Relaxed point defects in NaAg3TiTe4 (P-43m)

Each is one defect in a periodic cell, named by the atoms that it adds and removes. Nearby atoms may have rearranged, and its site needn't be the most stable one. Unless it was free, the lattice is the bulk crystal's, which may come from another functional.

Na in place of one Te atom (Ag18Na7Te23Ti6, charge +2, atomic moments summing to 0.8 μB), relaxed in r2SCAN+rVV10:
54
Lattice="-6.5317 -6.5317 6.5317 -6.5317 6.5317 6.5317 -6.5317 0 -13.0635" pbc="T T T"
Na -6.195 0.405 -10.346
Te -8.271 1.717 -8.229
Ag -9.399 -2.888 -6.846
Ag -9.82 3.315 -6.523
Na -6.472 0.064 -6.394
Te -14.787 -1.701 -4.803
Te -8.213 -1.705 -4.754
Te -11.302 1.737 -4.821
Ag -13.039 3.305 -3.375
Ag -9.79 0.052 -3.26
Ag -3.229 0.093 -3.265
Ti -9.79 3.272 -3.287
Ti -9.579 -3.091 -3.004
Ag -13.315 -2.848 -2.842
Te -4.763 -1.703 -1.775
Te -14.739 1.756 -1.834
Te -17.832 -1.683 -1.729
Te -8.271 1.78 -1.726
Te -11.374 4.822 -1.734
Te -8.12 -4.753 -1.596
Te -11.26 -1.647 -1.603
Na -6.502 0.02 -0.031
Na -13.119 0.092 0.035
Ag -9.792 3.296 0.001
Ag -9.733 -3.24 0.097
Te -14.76 -1.738 1.732
Te -11.288 1.734 1.71
Te -4.768 1.774 1.694
Te -8.264 4.826 1.737
Te -11.292 -4.725 1.784
Te -8.19 -1.691 1.767
Ti -3.246 -3.23 3.217
Ag -3.228 0.036 3.177
Ag -12.989 3.237 3.24
Ti -9.788 3.269 3.233
Ag -6.474 3.279 3.224
Ag -6.503 -3.25 3.279
Ag -13.035 -3.231 3.323
Ti -9.718 -3.225 3.299
Ag -9.756 0.026 3.25
Ag -15.925 -0.219 3.665
Te -4.764 -1.664 4.737
Te -11.268 -1.696 4.795
Te -8.23 1.774 4.772
Te -8.175 -4.76 4.854
Na -7.782 5.284 5.183
Ag -9.764 -3.244 6.514
Na -6.522 0.012 6.509
Ag -9.834 3.241 6.488
Na -12.938 -0.082 6.615
Te -8.236 4.841 8.165
Te -11.324 1.781 8.26
Ti -9.8 -3.241 9.776
Ag -9.812 0.03 9.764

Na in place of one Ti atom (Ag18Na7Te24Ti5, charge -3), relaxed in r2SCAN+rVV10:
54
Lattice="-6.5317 -6.5317 6.5317 -6.5317 6.5317 6.5317 -6.5317 0 -13.0635" pbc="T T T"
Te -8.257 -1.729 -11.299
Te -8.297 1.774 -8.34
Te -11.303 -1.753 -8.231
Na -6.416 0.148 -6.68
Na -13.008 -0.058 -6.471
Ag -9.809 3.235 -6.52
Ag -9.781 -3.26 -6.377
Te -11.496 -4.962 -4.963
Te -8.063 -1.55 -4.981
Te -14.795 -1.762 -4.791
Te -11.312 1.687 -4.772
Ag -12.93 -3.258 -3.269
Ag -6.684 -3.268 -3.265
Na -9.802 -3.244 -3.258
Ag -9.799 -0.163 -3.258
Ag -13.051 3.225 -3.254
Ti -9.796 3.24 -3.264
Ag -6.555 3.225 -3.283
Ag -3.264 0.01 -3.227
Te -4.804 -1.771 -1.756
Te -8.283 1.686 -1.752
Te -11.296 4.773 -1.75
Te -14.86 1.759 -1.739
Te -11.544 -1.548 -1.543
Ag -9.823 -3.257 -0.145
Na -6.568 -0.069 -0.065
Ag -9.784 3.23 -0.004
Na -13.191 0.16 0.152
Te -11.279 -4.772 1.738
Te -8.291 -1.749 1.693
Te -4.852 1.717 1.675
Te -14.838 -1.745 1.759
Te -11.302 1.775 1.812
Te -8.271 4.787 1.756
Ti -3.3 3.255 3.211
Ti -9.782 -3.256 3.252
Ti -3.28 -3.254 3.265
Ag -6.535 -3.198 3.265
Ag -9.742 0.008 3.267
Ag -3.322 0.007 3.254
Ag -16.334 0.116 3.277
Ag -6.532 3.247 3.272
Ti -9.757 3.254 3.311
Te -8.251 -4.757 4.806
Te -11.336 -1.734 4.753
Te -8.218 1.714 4.856
Te -14.636 1.57 4.979
Na -6.614 6.435 6.434
Ag -9.824 -3.236 6.524
Ag -9.776 3.298 6.534
Na -12.97 -0.107 6.616
Te -11.353 1.777 8.25
Ag -9.806 0.014 9.748
Te -11.316 -1.746 11.305

Na in place of one Ti atom (Ag18Na7Te24Ti5, charge -2, atomic moments summing to 0.7 μB), relaxed in r2SCAN+rVV10:
54
Lattice="-6.5317 -6.5317 6.5317 -6.5317 6.5317 6.5317 -6.5317 0 -13.0635" pbc="T T T"
Te -8.253 -1.724 -11.3
Te -8.291 1.777 -8.318
Te -11.307 -1.753 -8.237
Na -6.418 0.13 -6.679
Na -13.028 -0.051 -6.483
Ag -9.816 3.238 -6.516
Ag -9.775 -3.26 -6.409
Te -11.476 -4.94 -4.958
Te -8.079 -1.582 -4.957
Te -11.311 1.678 -4.767
Ag -12.955 -3.268 -3.277
Ag -6.645 -3.267 -3.262
Na -9.808 -3.246 -3.253
Ag -9.791 -0.163 -3.263
Ag -13.043 3.236 -3.255
Ti -9.797 3.236 -3.261
Ag -6.561 3.234 -3.282
Ag -3.267 0.013 -3.245
Te -4.792 -1.77 -1.751
Te -8.283 1.68 -1.752
Te -11.288 4.789 -1.754
Te -14.837 1.76 -1.742
Te -11.534 -1.568 -1.56
Ag -9.822 -3.264 -0.121
Na -6.555 -0.064 -0.05
Ag -9.779 3.238 -0.009
Na -13.199 0.136 0.152
Te -11.298 -4.766 1.731
Te -8.287 -1.759 1.699
Te -4.843 1.72 1.69
Te -14.849 -1.74 1.765
Te -11.301 1.77 1.787
Te -8.269 4.789 1.753
Ti -3.302 3.257 3.226
Ti -9.794 -3.254 3.258
Ti -3.269 -3.253 3.264
Ag -6.532 -3.216 3.267
Ag -9.754 0.004 3.262
Ag -3.307 0.009 3.261
Ag -16.338 0.125 3.276
Ti -9.759 3.252 3.297
Ag -6.533 3.251 3.272
Te -8.269 -4.759 4.801
Te -11.343 -1.73 4.757
Te -8.228 1.716 4.839
Te -14.645 1.593 4.958
Na -6.62 6.449 6.435
Ag -9.833 -3.238 6.526
Ag -9.766 3.294 6.534
Na -12.972 -0.093 6.622
Te -8.271 -1.768 8.273
Te -11.338 1.773 8.254
Ag -9.803 0.012 9.76
Te -11.321 -1.743 11.311

Ag in place of one Te atom (Ag19Na6Te23Ti6, charge -1), loosely relaxed in r2SCAN+rVV10:
54
Lattice="-6.5317 -6.5317 6.5317 -6.5317 6.5317 6.5317 -6.5317 0 -13.0635" pbc="T T T"
Ag -9.9 -0.092 -9.692
Te -8.257 1.707 -8.325
Te -11.226 -1.962 -8.078
Na -6.509 0.022 -6.558
Ag -9.884 3.168 -6.617
Na -12.891 -6.413 -6.477
Ag -9.718 -3.721 -6.282
Te -8.348 -1.659 -4.888
Te -14.705 -1.885 -4.756
Te -11.366 1.696 -4.803
Ag -11.411 -4.892 -4.526
Ag -6.628 -3.216 -3.348
Ag -3.277 -0.008 -3.267
Ti -9.802 3.237 -3.313
Ag -13.083 3.315 -3.35
Ti -9.961 -3.082 -3.225
Ag -9.759 0.052 -3.228
Ag -6.481 3.242 -3.215
Ag -12.897 -3.227 -3.069
Te -11.31 4.881 -1.876
Te -8.406 -4.749 -1.818
Te -4.845 -1.742 -1.77
Te -14.786 1.698 -1.849
Te -8.276 1.795 -1.691
Te -11.315 -1.46 -1.523
Ag -9.789 -3.168 0.022
Na -6.58 -0.036 -0.014
Ag -9.865 3.353 -0.03
Na -13.258 0.156 0.135
Te -14.738 -1.925 1.617
Te -11.29 -4.769 1.737
Te -1.775 -1.659 1.691
Te -11.336 1.776 1.734
Te -8.271 4.811 1.718
Te -8.217 -1.755 1.827
Te -4.851 1.669 1.77
Ag -16.149 -0.113 3.065
Ti -9.772 -3.281 3.309
Ag -9.816 0.009 3.274
Ti -3.309 3.237 3.279
Ti -9.808 3.289 3.259
Ag -6.555 3.269 3.262
Ag -6.483 -3.305 3.352
Te -8.271 -4.848 4.831
Te -8.289 1.759 4.809
Te -11.297 -1.747 4.85
Na -13.155 0.081 6.419
Na -6.554 -0.102 6.477
Ag -9.839 3.298 6.527
Ag -9.802 -3.333 6.587
Te -11.352 1.713 8.228
Ag -9.775 -0.075 9.683
Ti -9.783 3.246 9.745
Te -11.361 -1.709 11.308

Ag in place of one Ti atom (Ag19Na6Te24Ti5, charge -3), loosely relaxed in r2SCAN+rVV10:
54
Lattice="-6.5317 -6.5317 6.5317 -6.5317 6.5317 6.5317 -6.5317 0 -13.0635" pbc="T T T"
Te -8.255 -1.734 -11.297
Te -8.286 1.786 -8.348
Te -11.292 -1.763 -8.216
Na -6.377 0.182 -6.72
Na -13.015 -0.059 -6.48
Ag -9.813 3.222 -6.514
Ag -9.77 -3.245 -6.302
Te -11.481 -4.961 -4.953
Te -8.033 -1.52 -5.006
Te -14.781 -1.77 -4.778
Te -11.304 1.658 -4.763
Ag -12.861 -3.256 -3.262
Ag -6.761 -3.258 -3.271
Ag -9.795 -3.204 -3.258
Ag -9.8 -0.256 -3.264
Ag -13.048 3.207 -3.253
Ti -9.796 3.226 -3.266
Ag -6.562 3.213 -3.28
Ag -3.273 0.01 -3.233
Te -4.819 -1.778 -1.769
Te -8.296 1.654 -1.764
Te -11.29 4.769 -1.758
Te -14.873 1.774 -1.721
Te -11.565 -1.528 -1.527
Ag -9.832 -3.251 -0.216
Na -6.561 -0.068 -0.059
Ag -9.787 3.212 -0.01
Na -13.214 0.189 0.176
Te -11.271 -4.759 1.726
Te -8.301 -1.761 1.678
Te -4.846 1.715 1.68
Te -8.274 4.783 1.747
Te -14.845 -1.746 1.764
Te -11.319 1.789 1.822
Ti -3.302 3.258 3.214
Ti -9.783 -3.256 3.253
Ti -3.279 -3.253 3.265
Ag -6.535 -3.19 3.266
Ag -9.749 0.005 3.254
Ag -3.318 0.003 3.266
Ag -16.332 0.144 3.28
Ag -6.533 3.249 3.27
Ti -9.756 3.256 3.309
Te -8.252 -4.76 4.804
Te -11.34 -1.738 4.755
Te -4.787 4.785 4.779
Te -8.224 1.711 4.85
Te -14.641 1.57 4.972
Na -6.614 6.441 6.445
Ag -9.818 -3.233 6.53
Ag -9.782 3.303 6.528
Na -12.966 -0.105 6.621
Te -11.349 1.777 8.253
Ag -9.797 0.014 9.754

Ag in place of one Ti atom (Ag19Na6Te24Ti5, charge -2, atomic moments summing to 0.7 μB), loosely relaxed in r2SCAN+rVV10:
54
Lattice="-6.5317 -6.5317 6.5317 -6.5317 6.5317 6.5317 -6.5317 0 -13.0635" pbc="T T T"
Ti -9.788 -3.252 -9.801
Te -8.293 1.77 -8.302
Te -11.304 -1.749 -8.248
Na -6.427 0.097 -6.67
Na -13.038 -0.052 -6.493
Ag -9.829 3.231 -6.507
Ag -9.768 -3.259 -6.445
Te -11.437 -4.875 -4.919
Te -8.086 -1.631 -4.945
Te -11.308 1.65 -4.761
Te -14.766 4.806 -4.776
Ag -12.993 -3.268 -3.27
Ag -6.598 -3.267 -3.262
Ag -9.801 -0.218 -3.26
Ag -3.263 0.008 -3.265
Ag -13.035 3.228 -3.263
Ti -9.799 3.218 -3.263
Ag -6.569 3.219 -3.275
Ag -9.806 -3.161 -3.245
Te -8.294 1.648 -1.762
Te -11.283 4.786 -1.763
Te -4.781 -1.76 -1.749
Te -14.824 1.751 -1.745
Te -8.141 -4.884 -1.613
Te -11.541 -1.599 -1.559
Ag -9.826 -3.261 -0.103
Na -6.551 -0.064 -0.039
Ag -9.769 3.233 -0.022
Na -13.195 0.121 0.163
Te -11.309 -4.774 1.727
Te -8.292 -1.754 1.708
Te -4.835 1.72 1.702
Te -8.261 4.789 1.733
Te -14.855 -1.747 1.77
Te -11.293 1.767 1.773
Ti -3.299 3.26 3.239
Ti -9.805 -3.257 3.254
Ag -6.534 -3.223 3.267
Ag -9.77 -0.002 3.268
Ag -3.287 0.003 3.257
Ag -16.335 0.135 3.277
Ti -9.758 3.259 3.286
Ag -6.533 3.257 3.268
Te -8.276 -4.765 4.797
Te -11.359 -1.736 4.763
Te -8.232 1.717 4.829
Te -4.8 4.787 4.794
Ag -9.835 -3.239 6.525
Ag -9.76 3.295 6.535
Na -6.584 6.511 6.468
Na -13 -0.035 6.587
Te -8.281 -1.759 8.276
Te -11.33 1.773 8.257
Ag -9.813 0.006 9.777

Ti in place of one Te atom (Ag18Na6Te23Ti7, charge +2, atomic moments summing to 1.7 μB), relaxed in r2SCAN+rVV10:
54
Lattice="-6.5317 -6.5317 6.5317 -6.5317 6.5317 6.5317 -6.5317 0 -13.0635" pbc="T T T"
Te -8.314 -1.606 -11.208
Ti -9.796 -3.184 -9.661
Ag -9.857 0.046 -9.538
Te -8.071 1.884 -8.425
Te -11.269 -1.827 -7.962
Ag -9.848 3.207 -6.692
Na -6.64 0.093 -6.507
Ag -10.313 -3.811 -5.855
Te -8.375 -1.769 -4.924
Te -11.481 1.788 -4.909
Te -14.582 -1.872 -4.776
Ag -12.345 -3.795 -3.872
Ag -6.542 -3.199 -3.373
Ag -9.94 0.023 -3.402
Ti -9.964 3.319 -3.433
Ag -16.043 0.013 -3.27
Ag -3.384 0.161 -3.299
Ti -9.687 -3.12 -3.191
Ag -13.2 3.225 -3.232
Te -11.417 5.126 -2.034
Te -11.446 -1.813 -1.873
Te -8.408 1.855 -1.897
Te -8.3 -4.895 -1.793
Te -4.851 -1.662 -1.767
Te -14.915 1.846 -1.473
Ag -9.844 3.542 -0.167
Na -12.991 0.012 -0.088
Na -6.61 0.165 -0.064
Ag -9.831 -3.14 -0.01
Te -15.091 -1.459 1.604
Te -11.32 1.914 1.559
Te -8.314 5.006 1.644
Te -11.44 -4.604 1.707
Te -8.242 -1.668 1.733
Te -4.778 1.722 1.745
Ti -16.656 0.503 2.882
Ag -9.838 0.135 3.149
Ag -6.506 3.396 3.116
Ti -9.845 -3.139 3.242
Ag -13.165 -3.026 3.198
Ti -9.858 3.423 3.151
Ag -6.487 -3.138 3.368
Ag -14.82 -1.275 4.67
Te -8.329 1.95 4.69
Te -8.342 -4.658 4.792
Te -11.391 -1.56 4.769
Na -7.74 5.414 5.363
Na -6.764 0.006 6.342
Ag -9.857 -3.134 6.559
Ag -9.851 3.375 6.613
Na -12.852 0.191 6.704
Te -11.245 1.799 8.419
Ti -9.772 -3.231 9.736
Te -11.274 -1.625 11.24

Ti in place of one Te atom (Ag18Na6Te23Ti7, charge -2), relaxed in r2SCAN+rVV10:
54
Lattice="-6.5317 -6.5317 6.5317 -6.5317 6.5317 6.5317 -6.5317 0 -13.0635" pbc="T T T"
Ag -9.649 0.024 -9.804
Te -7.929 1.773 -8.421
Te -11.103 -1.777 -8.227
Ag -9.652 3.178 -6.605
Na -6.783 -0.314 -6.209
Ag -10.759 -4.265 -5.436
Te -8.766 -2.15 -4.918
Te -11.289 1.718 -4.849
Ag -12.744 -2.968 -3.861
Ti -16.183 -3.231 -3.375
Ti -9.797 3.308 -3.361
Ag -13.011 3.42 -3.403
Ag -6.821 -3.291 -3.304
Ag -9.927 -0.236 -3.268
Ti -12.017 -5.486 -3.188
Ag -3.246 -0.014 -3.203
Ag -16.234 0.141 -3.218
Ag -6.54 3.116 -3.136
Ti -10.126 -3.601 -2.882
Te -11.28 5.11 -1.938
Te -17.731 -1.766 -1.767
Te -4.925 -1.752 -1.827
Te -14.806 2.019 -1.752
Te -8.45 1.69 -1.73
Te -8.205 -4.922 -1.509
Te -11.493 -1.717 -1.493
Na -13.269 0.178 -0.058
Ag -9.899 3.387 -0.061
Na -6.558 0.063 -0.033
Ag -9.793 -3.269 0.091
Na -19.177 0.228 0.074
Te -1.666 -1.611 1.51
Te -14.623 -1.854 1.682
Te -4.717 1.738 1.712
Te -11.426 1.823 1.697
Te -8.285 4.796 1.724
Te -11.335 -4.858 1.78
Te -8.253 -1.709 1.763
Ag -16.028 0.286 2.7
Ti -3.189 -3.154 3.105
Ag -9.864 0.053 3.192
Ti -9.854 3.291 3.22
Ag -6.489 3.272 3.237
Ti -9.759 -3.307 3.27
Ag -6.436 -3.149 3.303
Te -8.3 1.766 4.742
Te -8.157 -4.81 4.785
Te -11.312 -1.758 4.764
Na -6.407 0.004 6.326
Ag -9.845 3.333 6.445
Ag -9.73 -3.265 6.475
Na -12.946 -0.102 6.613
Te -8.286 -1.557 8.129
Te -11.313 1.789 8.231

Ti in place of one Te atom (Ag18Na6Te23Ti7, charge +3, atomic moments summing to 0.9 μB), loosely relaxed in r2SCAN+rVV10:
54
Lattice="-6.5317 -6.5317 6.5317 -6.5317 6.5317 6.5317 -6.5317 0 -13.0635" pbc="T T T"
Te -8.328 -1.588 -11.193
Ti -9.792 -3.185 -9.655
Ag -9.864 0.045 -9.494
Te -8.068 1.891 -8.408
Te -11.272 -1.855 -7.945
Ag -9.842 3.259 -6.685
Na -6.655 0.096 -6.479
Ag -10.309 -3.859 -5.862
Te -8.392 -1.774 -4.94
Te -11.497 1.822 -4.926
Te -14.572 -1.898 -4.772
Ag -12.361 -3.849 -3.846
Ag -6.551 -3.196 -3.393
Ag -9.972 0.017 -3.441
Ti -9.976 3.311 -3.443
Ag -16.003 0.011 -3.269
Ag -3.393 0.157 -3.284
Ti -9.712 -3.116 -3.214
Ag -13.198 3.269 -3.227
Te -11.393 5.138 -2.034
Te -11.463 -1.811 -1.891
Te -8.433 1.853 -1.929
Te -8.326 -4.911 -1.818
Te -4.866 -1.673 -1.766
Te -14.899 1.852 -1.465
Ag -9.825 3.536 -0.154
Na -12.974 0.019 -0.094
Na -6.614 0.184 -0.062
Ag -9.84 -3.133 -0.027
Te -15.105 -1.43 1.637
Te -11.311 1.911 1.558
Te -8.316 5.018 1.643
Te -11.431 -4.61 1.7
Te -8.236 -1.684 1.716
Te -4.773 1.709 1.768
Ti -16.673 0.536 2.884
Ag -9.815 0.13 3.135
Ag -6.512 3.398 3.107
Ag -13.128 -3.05 3.212
Ti -9.841 -3.137 3.236
Ti -9.859 3.426 3.153
Ag -6.482 -3.15 3.362
Ag -14.769 -1.317 4.692
Te -8.327 1.958 4.686
Te -8.347 -4.653 4.792
Te -11.386 -1.548 4.768
Na -7.735 5.426 5.376
Na -6.782 -0.004 6.326
Ag -9.865 -3.143 6.56
Ag -9.851 3.379 6.608
Na -12.849 0.205 6.714
Te -11.215 1.791 8.423
Ti -9.774 -3.236 9.738
Te -11.268 -1.614 11.22

Ti in place of one Te atom (Ag18Na6Te23Ti7, charge +1, atomic moments summing to 2.4 μB), relaxed in r2SCAN+rVV10:
54
Lattice="-6.5317 -6.5317 6.5317 -6.5317 6.5317 6.5317 -6.5317 0 -13.0635" pbc="T T T"
Te -8.31 -1.585 -11.23
Ti -9.784 -3.176 -9.683
Ag -9.892 0.04 -9.567
Te -8.142 1.878 -8.398
Te -11.25 -1.839 -7.966
Ag -9.878 3.227 -6.671
Na -6.654 0.102 -6.507
Ag -10.231 -3.926 -5.826
Te -8.36 -1.768 -4.921
Te -11.467 1.759 -4.904
Te -14.592 -1.894 -4.757
Ag -12.293 -3.945 -3.803
Ag -6.551 -3.201 -3.368
Ag -9.925 -0.004 -3.384
Ti -9.971 3.361 -3.442
Ag -16.066 0.015 -3.305
Ag -3.396 0.172 -3.292
Ag -13.174 3.245 -3.267
Ti -9.693 -3.175 -3.193
Te -11.448 5.162 -2.032
Te -11.455 -1.816 -1.868
Te -8.409 1.884 -1.9
Te -4.852 -1.661 -1.76
Te -8.229 -4.883 -1.72
Te -14.879 1.847 -1.539
Ag -9.873 3.568 -0.186
Na -12.989 0.022 -0.105
Na -6.648 0.18 -0.091
Ag -9.834 -3.138 -0.022
Te -15.091 -1.418 1.572
Te -11.32 1.921 1.561
Te -11.445 -4.595 1.709
Te -8.241 -1.665 1.727
Te -4.808 1.729 1.725
Te -8.336 5.002 1.656
Ti -16.581 0.54 2.958
Ag -9.832 0.142 3.14
Ag -6.516 3.401 3.123
Ti -9.841 -3.137 3.234
Ag -13.192 -2.989 3.167
Ti -9.862 3.415 3.164
Ag -6.485 -3.121 3.37
Ag -14.84 -1.241 4.662
Te -8.324 1.936 4.698
Te -8.338 -4.653 4.79
Te -11.382 -1.56 4.752
Na -7.747 5.419 5.351
Na -6.744 -0.009 6.376
Ag -9.858 -3.127 6.559
Ag -9.835 3.385 6.606
Na -12.824 0.116 6.74
Te -11.258 1.824 8.393
Ti -9.801 -3.231 9.741
Te -11.295 -1.606 11.236

Ti in place of one Te atom (Ag18Na6Te23Ti7, charge -1, atomic moments summing to 4.1 μB), loosely relaxed in r2SCAN+rVV10:
54
Lattice="-6.5317 -6.5317 6.5317 -6.5317 6.5317 6.5317 -6.5317 0 -13.0635" pbc="T T T"
Ag -9.615 -0.083 -9.601
Te -11.207 -1.977 -8.163
Te -7.862 1.666 -8.235
Ag -9.615 3.212 -6.603
Na -12.655 -6.234 -6.365
Na -6.481 -0.44 -6.129
Ag -10.601 -3.693 -5.921
Te -14.525 -2.019 -4.89
Te -8.587 -1.901 -4.917
Te -11.387 1.742 -4.926
Ag -12.632 -3.899 -3.948
Ag -16.042 -0.107 -3.353
Ag -3.407 0.027 -3.444
Ti -9.92 3.323 -3.351
Ti -16.158 -3.378 -3.27
Ag -6.714 -3.282 -3.333
Ag -9.925 -0.035 -3.302
Ag -13.032 3.391 -3.317
Ti -9.936 -3.326 -3.163
Te -11.361 5.213 -1.898
Te -17.718 -1.759 -1.795
Te -4.919 -1.717 -1.839
Te -14.762 1.821 -1.768
Te -8.374 1.787 -1.805
Te -8.399 -4.928 -1.664
Te -11.505 -1.829 -1.645
Ti -11.383 -4.857 -1.521
Na -6.583 0.133 -0.058
Ag -9.939 3.441 -0.147
Ag -9.583 -3.034 0.03
Na -13.167 0.012 -0.002
Te -11.408 -4.662 1.541
Te -1.734 -1.681 1.617
Te -15.086 -1.418 1.709
Te -11.388 1.801 1.656
Te -8.296 4.783 1.683
Te -4.711 1.57 1.83
Te -8.139 -1.685 1.87
Ag -16.971 0.611 2.446
Ag -13.233 -3.113 3.126
Ti -9.756 -3.288 3.22
Ag -9.877 0.038 3.246
Ti -9.861 3.299 3.202
Ag -6.47 3.27 3.211
Ag -6.427 -3.409 3.279
Te -8.295 -4.936 4.703
Te -8.315 1.804 4.733
Te -11.327 -1.834 4.757
Na -6.532 -0.048 6.36
Ag -9.79 -3.406 6.515
Na -13.026 -0.051 6.476
Ag -9.876 3.332 6.463
Te -11.216 1.615 8.21
Ti -9.712 3.22 9.69

Ti in place of one Na atom (Ag18Na5Te24Ti7, charge +3), loosely relaxed in r2SCAN+rVV10:
54
Lattice="-6.5317 -6.5317 6.5317 -6.5317 6.5317 6.5317 -6.5317 0 -13.0635" pbc="T T T"
Te -8.364 1.854 -8.202
Ag -9.861 -3.312 -6.611
Ti -13.059 -6.485 -6.532
Na -6.562 0.016 -6.503
Ag -9.873 3.4 -6.472
Te -11.518 -4.943 -4.994
Te -8.349 -1.849 -4.832
Te -11.341 1.739 -4.829
Te -14.871 -1.671 -4.696
Ag -12.997 3.403 -3.382
Ti -9.868 -3.368 -3.347
Ag -13.118 -3.317 -3.303
Ag -9.852 -0.059 -3.308
Ti -9.787 3.244 -3.268
Ti -16.406 -3.147 -3.17
Ag -3.18 -0.059 -3.163
Ag -16.38 0.11 -3.206
Ag -6.513 3.177 -3.214
Te -14.73 1.883 -1.852
Te -8.352 -4.876 -1.849
Te -11.335 -1.87 -1.78
Te -4.862 -1.762 -1.777
Te -8.305 1.647 -1.763
Te -11.301 4.789 -1.712
Te -18.022 -1.489 -1.558
Na -13.064 0.019 -0.075
Ag -9.79 -3.368 -0.002
Ag -9.799 3.184 -0.004
Na -6.521 0.014 0.061
Te -1.564 -1.489 1.548
Te -8.288 4.788 1.698
Te -11.238 -4.87 1.841
Te -8.25 -1.865 1.775
Te -14.723 -1.761 1.762
Te -11.285 1.648 1.761
Te -4.859 1.883 1.844
Ag -16.41 -0.059 3.149
Ti -3.175 -3.145 3.154
Ag -3.206 0.112 3.195
Ag -13.08 3.177 3.209
Ti -9.716 -3.367 3.334
Ag -6.466 -3.313 3.294
Ag -9.739 -0.06 3.304
Ti -9.798 3.244 3.254
Ag -6.592 3.404 3.369
Te -4.71 -1.673 4.686
Te -11.236 -1.857 4.825
Te -8.248 1.743 4.817
Te -8.064 -4.945 4.981
Na -6.527 -0.058 6.524
Na -13.021 0.02 6.493
Ag -9.716 3.401 6.462
Ag -9.721 -3.314 6.604
Te -11.223 1.852 8.196

Ti in place of one Na atom (Ag18Na5Te24Ti7, charge +2, atomic moments summing to 0.9 μB), relaxed in r2SCAN+rVV10:
54
Lattice="-6.5317 -6.5317 6.5317 -6.5317 6.5317 6.5317 -6.5317 0 -13.0635" pbc="T T T"
Te -8.351 1.847 -8.216
Ag -9.867 -3.31 -6.601
Na -6.566 0.017 -6.517
Ag -9.86 3.392 -6.481
Te -11.495 -4.909 -4.942
Te -8.34 -1.839 -4.835
Te -11.334 1.74 -4.822
Te -14.852 -1.672 -4.714
Ag -13.01 3.388 -3.372
Ti -9.866 -3.357 -3.333
Ag -13.106 -3.301 -3.299
Ag -9.845 -0.059 -3.306
Ti -9.783 3.24 -3.263
Ti -16.401 -3.148 -3.188
Ag -3.191 -0.052 -3.172
Ag -16.363 0.105 -3.218
Ag -6.509 3.178 -3.211
Te -8.336 -4.868 -1.829
Te -11.337 -1.843 -1.764
Te -4.862 -1.77 -1.783
Te -8.293 1.645 -1.754
Te -14.737 1.867 -1.829
Te -11.303 4.786 -1.718
Na -13.085 0.007 -0.072
Ag -9.793 -3.358 -0.002
Ag -9.796 3.188 -0.004
Na -6.497 -0.002 0.062
Te -1.605 -1.519 1.602
Te -8.286 4.786 1.705
Te -11.253 -4.866 1.821
Te -14.724 -1.767 1.772
Te -8.252 -1.842 1.758
Te -11.293 1.647 1.75
Te -4.853 1.869 1.82
Ti -3.182 -3.148 3.173
Ag -16.4 -0.051 3.161
Ag -3.224 0.108 3.206
Ag -13.082 3.177 3.204
Ti -9.718 -3.358 3.322
Ag -6.479 -3.3 3.287
Ag -9.743 -0.058 3.3
Ti -9.801 3.24 3.251
Ag -6.58 3.389 3.362
Te -4.731 -1.673 4.704
Te -11.245 -1.844 4.826
Te -8.253 1.741 4.814
Te -8.091 -4.912 4.929
Ti -6.527 -6.501 6.526
Na -6.525 -0.051 6.526
Na -13.022 0.017 6.505
Ag -9.727 3.392 6.472
Ag -9.715 -3.313 6.592
Te -11.237 1.844 8.207
Te -11.45 -1.522 11.449

Ti in place of one Ag atom (Ag17Na6Te24Ti7, charge +3), loosely relaxed in r2SCAN+rVV10:
54
Lattice="-6.5317 -6.5317 6.5317 -6.5317 6.5317 6.5317 -6.5317 0 -13.0635" pbc="T T T"
Te -8.188 1.827 -8.344
Ag -9.816 -3.192 -6.53
Na -6.46 -0.016 -6.528
Ag -9.775 3.35 -6.533
Te -11.32 1.751 -4.861
Te -8.214 -1.746 -4.794
Te -11.417 -4.701 -4.713
Te -14.737 -1.811 -4.73
Ti -9.609 -3.273 -3.26
Ti -13.065 -3.233 -3.26
Ag -9.818 -0.005 -3.348
Ag -3.264 -0.002 -3.267
Ag -13.063 3.239 -3.277
Ti -16.312 3.267 -3.259
Ti -9.809 3.262 -3.28
Ag -16.311 -0.002 -3.191
Ag -6.545 3.276 -3.241
Te -11.382 -1.813 -1.8
Te -8.305 1.704 -1.777
Te -8.223 -4.806 -1.732
Te -4.779 -1.727 -1.718
Te -14.801 1.752 -1.678
Te -11.342 4.76 -1.735
Ag -9.804 -3.343 0.005
Na -6.58 -0.033 -0.045
Na -0.064 -0.003 -0.018
Ag -9.787 3.242 -0.007
Na -13.057 0.041 0.058
Te -8.285 -1.761 1.702
Te -11.309 1.727 1.736
Te -4.846 1.734 1.728
Te -8.286 4.806 1.709
Te -11.353 -4.792 1.758
Te -14.811 -1.682 1.772
Ag -3.229 0.014 3.19
Ti -9.796 -3.265 3.261
Ag -6.515 -3.245 3.251
Ag -16.368 0.013 3.33
Ag -9.8 -0.032 3.26
Ag -12.999 3.261 3.281
Ti -9.797 3.272 3.259
Ag -6.601 3.264 3.251
Ti -3.453 3.261 3.257
Te -8.247 -4.788 4.774
Te -11.309 -1.759 4.824
Te -4.771 -1.68 4.766
Te -8.29 1.725 4.788
Te -4.848 4.787 4.787
Ag -9.793 -3.334 6.527
Na -6.536 0.045 6.463
Ag -9.812 3.243 6.534
Na -13.006 -0.03 6.572
Te -11.296 1.712 8.308
Te -8.253 4.767 8.251
